Relaxed surfaces of GaSiO3 (P21)

Miller indices refer to the conventional cell with roughly a = 8.7 Å, b = 4.9 Å, c = 15.0 Å, beta = 115.3°. A slab's termination, or an adsorbate's site, needn't be the most stable one. Unless it was free, the lattice is the bulk crystal's, which may come from another functional.

A (10-3) slab (24 Ga, 72 O and 24 Si atoms), relaxed in r2SCAN+rVV10 with the first 78 atoms held:
120
Lattice="4.8225 0 0 0 23.9173 0 0 0 31.6866" pbc="T T F"
Si 2.732 23.073 11.388
O 1.537 3.99 11.512
O 1.452 0.093 11.7
O 4.645 2.105 11.681
O 1.113 9.55 11.67
O 1.458 18.358 11.711
Ga 2.981 5.013 12.027
Ga 3.292 15.314 12.134
O 4.111 16.939 12.214
O 1.568 15.709 12.464
Si 0.526 3.271 12.588
Si 0.847 17.126 12.613
Ga 3.142 19.352 12.679
O 3.382 22.669 12.806
O 4.34 7.844 12.941
O 2.215 6.268 13.044
O 3.735 13.757 13.05
O 4.195 4.247 13.122
Si 0.597 9.045 13.155
Si 3.008 7.426 13.791
O 1.784 12.224 13.824
O 1.324 2.714 13.895
O 4.627 10.203 13.901
O 1.928 8.627 14.004
O 0.971 17.719 14.139
Ga 0.73 21.036 14.267
Si 3.258 23.262 14.332
Si 2.938 13.2 14.357
O 3.979 0.762 14.481
O 1.7 23.45 14.731
Ga 0.881 1.157 14.811
Ga 0.57 11.458 14.919
O 3.863 16.378 15.245
O 3.87 22.031 15.234
O 3.524 6.921 15.275
O 2.234 14.366 15.264
O 3.948 12.482 15.434
Si 0.321 17.315 15.558
Ga 1.394 4.053 15.803
Ga 3.805 4.972 15.883
Si 2.732 15.627 16.129
O 1.537 20.461 16.253
O 1.113 2.104 16.412
O 1.452 16.564 16.442
O 4.645 18.576 16.423
O 1.458 10.911 16.453
Ga 2.981 21.484 16.768
Ga 3.292 7.868 16.876
O 4.111 9.492 16.956
O 1.568 8.263 17.206
Si 0.526 19.742 17.329
Si 0.847 9.68 17.355
Ga 3.142 11.906 17.42
O 3.382 15.223 17.548
O 4.34 0.398 17.682
O 3.735 6.311 17.791
O 2.215 22.739 17.785
Si 0.597 1.599 17.896
O 4.195 20.718 17.863
Si 3.008 23.897 18.532
O 4.627 2.756 18.643
O 1.784 4.778 18.565
O 1.324 19.185 18.637
O 1.928 1.181 18.746
O 0.971 10.273 18.88
Ga 0.73 13.59 19.008
Si 2.938 5.754 19.099
Si 3.258 15.816 19.073
O 3.979 17.233 19.222
O 1.7 16.003 19.472
Ga 0.881 17.628 19.552
Ga 0.57 4.012 19.66
O 2.234 6.92 20.005
O 3.863 8.932 19.986
O 3.87 14.584 19.975
O 3.524 23.392 20.016
O 3.948 5.035 20.175
Si 0.321 9.869 20.299
Ga 3.419 2.283 5.952
O 1.881 1.912 6.956
O 4.476 0.484 7.327
Si 1.155 0.858 7.876
O 1.861 23.326 8.078
Ga 3.616 23.123 8.214
O 3.933 21.388 8.518
O 1.79 19.721 8.992
O 0.948 1.421 9.408
Si 2.987 20.643 9.566
Ga 0.723 19.066 10.235
O 3.884 23.795 10.414
O 3.893 19.646 10.529
O 3.604 14.422 10.579
O 2.304 21.71 10.621
Si 0.351 0.909 10.79
Ga 3.788 12.712 11.153
Ga 1.36 11.369 11.431
Ga 3.71 21.586 20.241
Ga 1.26 21.013 20.786
Si 2.758 8.132 20.903
O 4.72 11.228 21.037
O 1.531 13.293 21.051
O 1.464 9.13 21.256
O 1.37 17.972 21.349
Ga 3.05 14.187 21.616
Si 0.569 12.373 22.026
O 3.351 7.61 22.284
O 2.657 15.766 22.434
Si 2.441 17.302 22.549
O 3.78 18.206 22.538
O 0.708 20.269 22.457
O 4.21 13.267 22.617
Si 0.471 18.724 22.625
O 1.502 11.627 23.113
Ga 1.174 9.927 23.477
O 4.247 9.656 23.597
O 1.409 17.893 23.688
Si 3.534 8.219 23.808
O 2.022 8.604 24.327
O 4.24 7.172 24.756
Ga 0.973 6.916 25.772

A (10-3) slab (24 Ga, 72 O and 24 Si atoms), relaxed in r2SCAN+rVV10 with the first 78 atoms held:
120
Lattice="4.8225 0 0 0 23.9173 0 0 0 31.6866" pbc="T T F"
Si 2.732 23.073 11.388
O 1.537 3.99 11.512
O 1.452 0.093 11.7
O 4.645 2.105 11.681
O 1.113 9.55 11.67
O 1.458 18.358 11.711
Ga 2.981 5.013 12.027
Ga 3.292 15.314 12.134
O 4.111 16.939 12.214
O 1.568 15.709 12.464
Si 0.526 3.271 12.588
Si 0.847 17.126 12.613
Ga 3.142 19.352 12.679
O 3.382 22.669 12.806
O 4.34 7.844 12.941
O 2.215 6.268 13.044
O 3.735 13.757 13.05
O 4.195 4.247 13.122
Si 0.597 9.045 13.155
Si 3.008 7.426 13.791
O 1.784 12.224 13.824
O 1.324 2.714 13.895
O 4.627 10.203 13.901
O 1.928 8.627 14.004
O 0.971 17.719 14.139
Ga 0.73 21.036 14.267
Si 3.258 23.262 14.332
Si 2.938 13.2 14.357
O 3.979 0.762 14.481
O 1.7 23.45 14.731
Ga 0.881 1.157 14.811
Ga 0.57 11.458 14.919
O 3.863 16.378 15.245
O 3.87 22.031 15.234
O 3.524 6.921 15.275
O 2.234 14.366 15.264
O 3.948 12.482 15.434
Si 0.321 17.315 15.558
Ga 1.394 4.053 15.803
Ga 3.805 4.972 15.883
Si 2.732 15.627 16.129
O 1.537 20.461 16.253
O 1.113 2.104 16.412
O 1.452 16.564 16.442
O 4.645 18.576 16.423
O 1.458 10.911 16.453
Ga 2.981 21.484 16.768
Ga 3.292 7.868 16.876
O 4.111 9.492 16.956
O 1.568 8.263 17.206
Si 0.526 19.742 17.329
Si 0.847 9.68 17.355
Ga 3.142 11.906 17.42
O 3.382 15.223 17.548
O 4.34 0.398 17.682
O 3.735 6.311 17.791
O 2.215 22.739 17.785
Si 0.597 1.599 17.896
O 4.195 20.718 17.863
Si 3.008 23.897 18.532
O 4.627 2.756 18.643
O 1.784 4.778 18.565
O 1.324 19.185 18.637
O 1.928 1.181 18.746
O 0.971 10.273 18.88
Ga 0.73 13.59 19.008
Si 2.938 5.754 19.099
Si 3.258 15.816 19.073
O 3.979 17.233 19.222
O 1.7 16.003 19.472
Ga 0.881 17.628 19.552
Ga 0.57 4.012 19.66
O 2.234 6.92 20.005
O 3.863 8.932 19.986
O 3.87 14.584 19.975
O 3.524 23.392 20.016
O 3.948 5.035 20.175
Si 0.321 9.869 20.299
Ga 3.401 2.221 5.939
O 1.855 1.89 6.945
O 4.455 0.461 7.343
Si 1.139 0.838 7.877
O 1.848 23.31 8.079
Ga 3.601 23.082 8.215
O 3.918 21.36 8.544
O 1.794 19.699 9.017
O 0.947 1.418 9.407
Si 2.975 20.619 9.607
Ga 0.674 18.925 10.164
O 3.881 23.8 10.42
O 3.604 14.404 10.579
O 3.904 19.671 10.596
O 2.293 21.719 10.629
Si 0.35 0.902 10.788
Ga 3.815 12.723 11.184
Ga 1.38 11.363 11.468
Ga 3.664 21.582 20.223
Ga 1.215 21.012 20.794
Si 2.758 8.132 20.903
O 4.718 11.228 21.037
O 1.531 13.29 21.048
O 1.464 9.131 21.255
O 1.362 17.966 21.354
Ga 3.049 14.186 21.615
Si 0.569 12.372 22.025
O 3.351 7.61 22.284
O 2.649 15.759 22.437
O 3.77 18.199 22.544
O 0.699 20.26 22.466
O 4.211 13.267 22.615
Si 2.432 17.294 22.552
Si 0.462 18.714 22.63
O 1.501 11.627 23.112
Ga 1.172 9.928 23.478
O 4.246 9.656 23.597
O 1.4 17.884 23.693
Si 3.532 8.219 23.809
O 2.02 8.605 24.328
O 4.238 7.172 24.756
Ga 0.969 6.914 25.774
